Relaxed point defects in RbFe2P2 (I4/mmm)

Each is one defect in a periodic cell, named by the atoms that it adds and removes. Nearby atoms may have rearranged, and its site needn't be the most stable one. Unless it was free, the lattice is the bulk crystal's, which may come from another functional.

One interstitial N atom (Fe32NP32Rb16, net moment 1 μB), relaxed in r2SCAN with the lattice free:
81
Lattice="-7.8163 -7.8135 0.0025 -3.7082 11.5203 -0.0009 0.3025 23.1424 -14.0347" pbc="T T T"
Rb -3.575 23.079 -14.012
Rb -7.365 26.87 -14.019
Rb -3.468 30.8 -14.022
P -1.562 25.065 -11.857
P -5.534 17.292 -11.836
P -9.369 21.09 -11.838
P -5.533 21.141 -11.796
P -5.489 24.922 -11.785
P -9.35 24.954 -11.779
P -5.406 28.806 -11.804
P -1.718 21.157 -11.724
Fe -9.383 15.319 -10.605
Fe -5.622 15.383 -10.552
Fe -7.45 17.232 -10.581
Fe -3.643 17.293 -10.58
Fe -9.407 19.184 -10.577
Fe -5.515 19.188 -10.573
Fe -1.67 19.215 -10.571
Fe -7.476 21.125 -10.557
Fe -9.364 22.995 -10.583
Fe -3.515 25.098 -10.638
Fe -3.448 28.828 -10.567
Fe -7.58 13.417 -10.525
Fe -7.398 24.94 -10.523
Fe -5.412 26.864 -10.542
Fe -3.673 21.223 -10.381
Fe -5.535 23.064 -10.39
P -7.594 7.611 -9.288
P -7.575 11.448 -9.309
P -3.813 11.5 -9.278
P -7.522 15.339 -9.283
P -3.669 15.374 -9.31
P -7.455 19.174 -9.336
P -3.598 19.172 -9.33
P -3.175 23.482 -9.083
N -4.391 22.336 -9.041
Rb -5.64 13.421 -7.054
Rb -1.7 17.301 -7.057
Rb -1.922 9.508 -6.963
Rb -5.683 9.568 -6.998
Rb -9.534 13.383 -7.019
Rb -1.743 13.403 -7.019
Rb -5.548 17.262 -7.003
Rb -5.583 5.836 -6.944
P -7.674 3.747 -4.775
P -7.578 11.461 -4.791
P -3.663 15.362 -4.792
P -3.621 19.22 -4.753
P -7.618 7.603 -4.746
P -3.765 7.656 -4.736
P -3.72 11.505 -4.745
P -7.524 15.323 -4.749
Fe -7.721 1.839 -3.514
Fe -5.767 3.793 -3.513
Fe -7.627 5.652 -3.51
Fe -3.809 5.741 -3.492
Fe -9.574 7.598 -3.52
Fe -5.679 7.611 -3.49
Fe -1.851 7.696 -3.494
Fe -7.621 9.557 -3.517
Fe -3.724 9.568 -3.489
Fe -9.483 11.414 -3.522
Fe -5.673 11.507 -3.518
Fe -1.765 11.513 -3.514
Fe -7.529 13.367 -3.523
Fe -3.712 13.459 -3.519
Fe -5.57 15.32 -3.521
Fe -3.618 17.269 -3.522
P -5.82 -2.013 -2.257
P -5.768 1.84 -2.282
P -1.913 1.893 -2.258
P -9.579 5.651 -2.279
P -1.853 5.742 -2.271
P -5.68 9.566 -2.264
P -9.623 1.795 -2.24
P -5.722 5.696 -2.238
Rb -3.816 3.78 -0.053
Rb -3.72 11.514 -0.051
Rb -7.758 -3.952 -0.001
Rb -7.717 -0.106 -0.035
Rb -7.626 7.614 -0.035
